Relaxed structures: Zn(0001) on MoC(10−10) (tungsten carbide structure)

The metal film is strained to fit the substrate, and the learned potential PET-MAD placed it. DFT then relaxed the substrate's upper half and the film's two nearest planes, with the rest of the film rigid.

The interface (36 C, 36 Mo and 52 Zn atoms), relaxed in r2SCAN+rVV10:
124
Lattice="-5.8119 2.8149 0 -2.906 -11.2595 0 0 0 29.3446" pbc="T T F"
C -8.713 -8.444 5.5
C -5.808 -8.444 5.5
C -2.901 -8.444 5.5
C -5.808 -5.629 5.5
C -2.901 -5.629 5.5
C -5.808 -2.814 5.5
C -2.901 -2.814 5.5
C -5.808 0.001 5.5
C -2.901 0.001 5.5
Mo -4.354 -9.851 5.885
Mo -7.26 -7.036 5.885
Mo -4.354 -7.036 5.885
Mo -7.26 -4.221 5.885
Mo -4.354 -4.221 5.885
Mo -1.448 -4.221 5.885
Mo -4.354 -1.406 5.885
Mo -1.448 -1.406 5.885
Mo -4.354 1.409 5.885
Mo -5.812 -8.445 8.004
Mo -2.906 -8.445 8.004
Mo -5.812 -5.63 8.004
Mo -2.906 -5.63 8.004
Mo -5.812 -2.815 8.004
Mo -2.906 -2.815 8.004
Mo -5.812 0 8.004
Mo -2.906 0 8.004
Mo 0 0 8.004
C -4.359 -9.852 8.832
C -7.265 -7.037 8.832
C -4.359 -7.037 8.832
C -7.265 -4.222 8.832
C -4.359 -4.222 8.832
C -1.453 -4.222 8.832
C -4.359 -1.407 8.832
C -1.453 -1.408 8.832
C -4.359 1.407 8.832
Mo -7.268 -8.442 10.536
Mo -4.362 -8.442 10.53
Mo -7.268 -5.628 10.525
Mo -4.362 -5.628 10.52
Mo -1.455 -5.628 10.514
Mo -4.355 -2.813 10.518
Mo -1.45 -2.812 10.524
Mo -4.358 0.003 10.526
Mo -1.451 0.002 10.533
C -5.812 -4.225 11.348
C -2.908 -4.219 11.347
C -5.807 -1.404 11.339
C -5.815 -9.848 11.364
C -2.911 -9.848 11.369
C -5.814 -7.035 11.363
C -2.909 -7.037 11.356
C -2.901 -1.41 11.357
C -5.813 1.408 11.374
Mo -5.82 -8.432 13.043
Mo -2.914 -8.44 13.044
Mo -5.814 -5.62 13.027
Mo -2.901 -5.614 13.011
Mo -5.814 -2.799 13.002
Mo -2.896 -2.811 13.033
Mo -5.805 -0.008 13.035
Mo -2.897 -0.001 13.032
Mo -2.908 -11.243 13.055
C -1.457 -4.245 13.709
C -4.348 -1.446 13.729
C -4.376 -9.832 13.779
C -7.264 -7.019 13.794
C -4.35 -7.021 13.803
C -7.265 -4.203 13.76
C -4.374 -4.207 13.793
C -1.428 -1.42 13.819
C -4.37 1.388 13.772
Zn -4.29 -5.49 15.417
Zn -1.498 -5.343 15.429
Zn -2.937 1.229 15.43
Zn -7.214 -5.247 15.496
Zn -4.647 -2.754 15.461
Zn -5.75 1.346 15.49
Zn -4.162 -8.178 15.565
Zn -2.563 -1.325 15.591
Zn -7.159 -7.759 15.751
Zn -4.201 -0.008 17.16
Zn -5.653 -6.046 17.39
Zn -2.884 -6.009 17.418
Zn -2.633 -8.856 17.524
Zn -6.095 -2.879 17.587
Zn -0.96 -2.397 17.625
Zn -0.045 -0.048 17.696
Zn -5.191 -9.279 17.769
Zn -3.514 -2.483 17.766
Zn -4.587 -4.44 19.104
Zn -2.074 -4.159 19.103
Zn -2.191 -0.504 19.05
Zn -6.762 -7.421 19.153
Zn -4.052 -7.381 19.186
Zn -7.167 -4.651 19.201
Zn -5.314 -1.043 19.237
Zn -4.248 1.342 19.307
Zn -4.121 -8.855 21.452
Zn -6.58 -8.639 21.452
Zn -2.556 -6.69 21.452
Zn -5.015 -6.474 21.452
Zn -7.474 -6.257 21.452
Zn -3.45 -4.308 21.452
Zn -5.909 -4.092 21.452
Zn -1.885 -2.143 21.452
Zn -4.344 -1.926 21.452
Zn -6.803 -1.71 21.452
Zn -0.32 0.022 21.452
Zn -2.779 0.239 21.452
Zn -5.238 0.455 21.452
Zn -3.003 -9.721 23.823
Zn -5.462 -9.505 23.823
Zn -3.897 -7.34 23.823
Zn -6.356 -7.123 23.823
Zn -2.332 -5.174 23.823
Zn -4.791 -4.958 23.823
Zn -7.25 -4.741 23.823
Zn -3.226 -2.792 23.823
Zn -5.685 -2.576 23.823
Zn -1.662 -0.627 23.823
Zn -4.121 -0.411 23.823
Zn -6.579 -0.194 23.823
Zn -5.015 1.971 23.823

The strained film alone (52 Zn atoms), relaxed in r2SCAN+rVV10:
52
Lattice="-5.8119 2.8149 0 -2.906 -11.2595 0 0 0 29.3446" pbc="T T F"
Zn -6.809 -4.519 15.475
Zn -5.222 -2.504 15.605
Zn -7.28 -7.178 15.72
Zn -4.285 -4.824 15.828
Zn -5.523 -0.071 16.036
Zn -3.703 1.648 16.048
Zn -3.056 -0.834 16.232
Zn -0.52 -0.276 16.224
Zn -4.86 -7.862 16.271
Zn -1.766 -4.397 16.281
Zn -2.89 -6.544 17.105
Zn -3.08 -9.182 17.518
Zn -6.028 -5.953 17.51
Zn -3.821 -2.908 17.788
Zn -1.461 -2.236 17.769
Zn -6.268 -3.345 17.904
Zn -4.906 1.108 18.504
Zn -5.462 -9.524 18.567
Zn -7.163 -7.645 19.049
Zn -0.886 -0.018 18.97
Zn -4.343 -7.368 19.109
Zn -2.253 -4.675 19.051
Zn -5.682 -1.19 19.094
Zn -3.238 -0.803 19.142
Zn -7.525 -4.962 19.286
Zn -4.712 -4.826 19.281
Zn -4.121 -8.855 21.452
Zn -6.58 -8.639 21.452
Zn -2.556 -6.69 21.452
Zn -5.015 -6.474 21.452
Zn -7.474 -6.257 21.452
Zn -3.45 -4.308 21.452
Zn -5.909 -4.092 21.452
Zn -1.885 -2.143 21.452
Zn -4.344 -1.926 21.452
Zn -6.803 -1.71 21.452
Zn -0.32 0.022 21.452
Zn -2.779 0.239 21.452
Zn -5.238 0.455 21.452
Zn -3.003 -9.721 23.823
Zn -5.462 -9.505 23.823
Zn -3.897 -7.34 23.823
Zn -6.356 -7.123 23.823
Zn -2.332 -5.174 23.823
Zn -4.791 -4.958 23.823
Zn -7.25 -4.741 23.823
Zn -3.226 -2.792 23.823
Zn -5.685 -2.576 23.823
Zn -1.662 -0.627 23.823
Zn -4.121 -0.411 23.823
Zn -6.579 -0.194 23.823
Zn -5.015 1.971 23.823

The substrate's slab alone (36 C and 36 Mo atoms), relaxed in r2SCAN+rVV10:
72
Lattice="-5.8119 2.8149 0 -2.906 -11.2595 0 0 0 29.3446" pbc="T T F"
C -8.713 -8.444 5.5
C -5.808 -8.444 5.5
C -2.901 -8.444 5.5
C -5.808 -5.629 5.5
C -2.901 -5.629 5.5
C -5.808 -2.814 5.5
C -2.901 -2.814 5.5
C -5.808 0.001 5.5
C -2.901 0.001 5.5
Mo -4.354 -9.851 5.885
Mo -7.26 -7.036 5.885
Mo -4.354 -7.036 5.885
Mo -7.26 -4.221 5.885
Mo -4.354 -4.221 5.885
Mo -1.448 -4.221 5.885
Mo -4.354 -1.406 5.885
Mo -1.448 -1.406 5.885
Mo -4.354 1.409 5.885
Mo -5.812 -8.445 8.004
Mo -2.906 -8.445 8.004
Mo -5.812 -5.63 8.004
Mo -2.906 -5.63 8.004
Mo -5.812 -2.815 8.004
Mo -2.906 -2.815 8.004
Mo -5.812 0 8.004
Mo -2.906 0 8.004
Mo 0 0 8.004
C -4.359 -9.852 8.832
C -7.265 -7.037 8.832
C -4.359 -7.037 8.832
C -7.265 -4.222 8.832
C -4.359 -4.222 8.832
C -1.453 -4.222 8.832
C -4.359 -1.407 8.832
C -1.453 -1.408 8.832
C -4.359 1.407 8.832
Mo -7.266 -8.446 10.522
Mo -4.36 -8.446 10.522
Mo -7.266 -5.631 10.522
Mo -4.36 -5.631 10.522
Mo -1.454 -5.631 10.522
Mo -4.36 -2.816 10.522
Mo -1.454 -2.816 10.522
Mo -4.36 -0.001 10.522
Mo -1.454 -0.001 10.522
C -2.907 -9.854 11.345
C -5.813 -7.039 11.345
C -2.907 -7.039 11.345
C -5.813 -4.224 11.345
C -2.907 -4.224 11.345
C -5.813 -1.409 11.345
C -2.907 -1.409 11.345
C -5.813 1.406 11.345
C -2.907 1.406 11.345
Mo -5.813 -8.447 13.057
Mo -2.907 -8.447 13.057
Mo -5.813 -5.632 13.057
Mo -2.907 -5.632 13.057
Mo -5.813 -2.817 13.057
Mo -2.907 -2.817 13.057
Mo -5.813 -0.002 13.057
Mo -2.907 -0.002 13.057
Mo -0.001 -0.002 13.057
C -4.36 -9.854 13.647
C -7.266 -7.04 13.647
C -4.36 -7.04 13.647
C -7.266 -4.225 13.647
C -4.36 -4.225 13.647
C -1.454 -4.225 13.647
C -4.36 -1.41 13.647
C -1.454 -1.41 13.647
C -4.36 1.405 13.647

The strained film alone (52 Zn atoms), relaxed in r2SCAN+rVV10:
52
Lattice="-5.8119 2.8149 0 -2.906 -11.2595 0 0 0 29.3446" pbc="T T F"
Zn -3.393 -10.355 15.857
Zn -4.288 -7.974 15.857
Zn -6.746 -7.757 15.857
Zn -2.723 -5.808 15.857
Zn -5.182 -5.592 15.857
Zn -7.641 -5.375 15.857
Zn -1.158 -3.643 15.857
Zn -3.617 -3.426 15.857
Zn -6.076 -3.21 15.857
Zn -2.052 -1.261 15.857
Zn -4.511 -1.045 15.857
Zn -2.946 1.121 15.857
Zn -5.405 1.337 15.857
Zn -3.105 -8.869 18.299
Zn -5.564 -8.653 18.299
Zn -8.023 -8.436 18.299
Zn -4 -6.487 18.299
Zn -6.459 -6.271 18.299
Zn -2.435 -4.322 18.299
Zn -4.894 -4.105 18.299
Zn -7.353 -3.889 18.299
Zn -0.87 -2.157 18.299
Zn -3.329 -1.94 18.299
Zn -5.788 -1.724 18.299
Zn -1.764 0.225 18.299
Zn -4.223 0.442 18.299
Zn -3.35 -10.383 20.66
Zn -4.244 -8.001 20.66
Zn -6.703 -7.785 20.66
Zn -2.68 -5.836 20.66
Zn -5.139 -5.619 20.66
Zn -7.598 -5.403 20.66
Zn -1.115 -3.67 20.66
Zn -3.574 -3.454 20.66
Zn -6.033 -3.237 20.66
Zn -2.009 -1.289 20.66
Zn -4.468 -1.072 20.66
Zn -2.903 1.093 20.66
Zn -5.362 1.31 20.66
Zn -3.127 -8.867 23.031
Zn -5.586 -8.651 23.031
Zn -8.044 -8.434 23.031
Zn -4.021 -6.485 23.031
Zn -6.48 -6.269 23.031
Zn -2.456 -4.32 23.031
Zn -4.915 -4.103 23.031
Zn -7.374 -3.887 23.031
Zn -0.891 -2.155 23.031
Zn -3.35 -1.938 23.031
Zn -5.809 -1.722 23.031
Zn -1.786 0.227 23.031
Zn -4.244 0.444 23.031
